Relaxed structures: GaAs0.0625Sb0.9375/Al0.8125Ga0.1875Sb on GaSb(001)

Each layer is strained to the substrate's lattice, and an alloy is one quasirandom cell.

A superlattice of the two layers (Al19As2Ga29Sb46), relaxed in r2SCAN:
96
Lattice="8.6394 0 0 0 8.6394 0 0 0 36.7714" pbc="T T T"
Ga 0.002 4.322 0.729
Ga 4.318 4.322 0.73
Ga 0.098 8.636 0.808
Ga 4.222 8.636 0.814
Sb 6.481 -0.001 2.247
Sb 2.159 4.324 2.246
Sb 6.48 4.32 2.249
As 2.159 8.637 2.249
Ga 2.16 2.066 3.683
Ga 2.16 6.575 3.688
Ga 6.48 2.155 3.765
Ga 6.48 6.484 3.766
Sb 0.017 2.144 5.256
Sb 4.303 2.144 5.255
Sb 0.016 6.496 5.257
Sb 4.304 6.496 5.257
Ga 0 0.001 6.797
Ga 4.32 0.001 6.797
Ga 0.013 4.32 6.776
Ga 4.308 4.32 6.776
Sb 2.16 0 8.317
Sb 6.48 0.001 8.319
Sb 2.16 4.32 8.315
Sb 6.48 4.32 8.323
Ga 2.16 2.161 9.836
Ga 2.16 6.479 9.836
Ga 6.481 2.142 9.864
Ga 6.481 6.498 9.864
Sb 0.019 2.143 11.381
Sb 4.302 2.144 11.379
Sb 0.019 6.497 11.382
Sb 4.302 6.496 11.38
Ga 4.222 0.001 12.948
Ga 0.004 4.319 12.872
Ga 4.318 4.32 12.872
Ga 0.099 0.001 12.954
As 2.164 0.001 14.39
Sb 6.477 0 14.389
Sb 2.161 4.319 14.387
Sb 6.481 4.319 14.392
Ga 2.165 2.065 15.829
Ga 2.166 6.575 15.822
Ga 6.479 2.155 15.91
Ga 6.479 6.484 15.909
Sb 0.02 2.137 17.402
Sb 4.305 2.145 17.41
Sb 0.024 6.502 17.395
Sb 4.302 6.493 17.404
Al 0.025 4.323 18.922
Ga 4.298 4.322 18.927
Al 0 8.636 18.974
Al 4.321 8.635 18.974
Sb 2.163 0 20.52
Sb 2.166 4.319 20.498
Sb 6.474 4.325 20.458
Sb 6.478 8.63 20.523
Al 6.474 2.174 22.044
Ga 6.471 6.46 22.043
Al 2.164 2.166 22.058
Al 2.163 6.472 22.055
Sb 4.323 2.17 23.609
Sb 8.635 2.165 23.597
Sb 4.327 6.468 23.603
Sb 8.628 6.474 23.59
Al 8.635 4.321 25.148
Al 8.633 8.637 25.147
Ga 4.322 4.321 25.154
Al 4.325 8.638 25.151
Sb 6.478 0 26.708
Sb 2.164 4.321 26.694
Sb 6.473 4.32 26.697
Sb 2.161 8.637 26.704
Al 2.164 2.167 28.257
Al 6.474 2.166 28.254
Al 2.164 6.472 28.257
Al 6.474 6.474 28.253
Sb 4.324 2.17 29.818
Sb 8.633 2.167 29.805
Sb 4.322 6.469 29.815
Sb 8.635 6.474 29.801
Al 8.635 8.637 31.349
Ga 4.331 4.322 31.373
Al 8.626 4.323 31.366
Al 4.322 8.637 31.357
Sb 2.157 0.001 32.893
Sb 2.164 4.319 32.892
Sb 6.48 8.635 32.908
Sb 6.472 4.327 32.95
Al 2.162 2.161 34.442
Al 2.161 6.479 34.436
Al 6.476 2.136 34.486
Ga 6.475 6.506 34.482
Sb 0.021 2.141 36.01
Sb 4.298 2.137 36.015
Sb 0.013 6.497 36.001
Sb 4.304 6.5 36.006
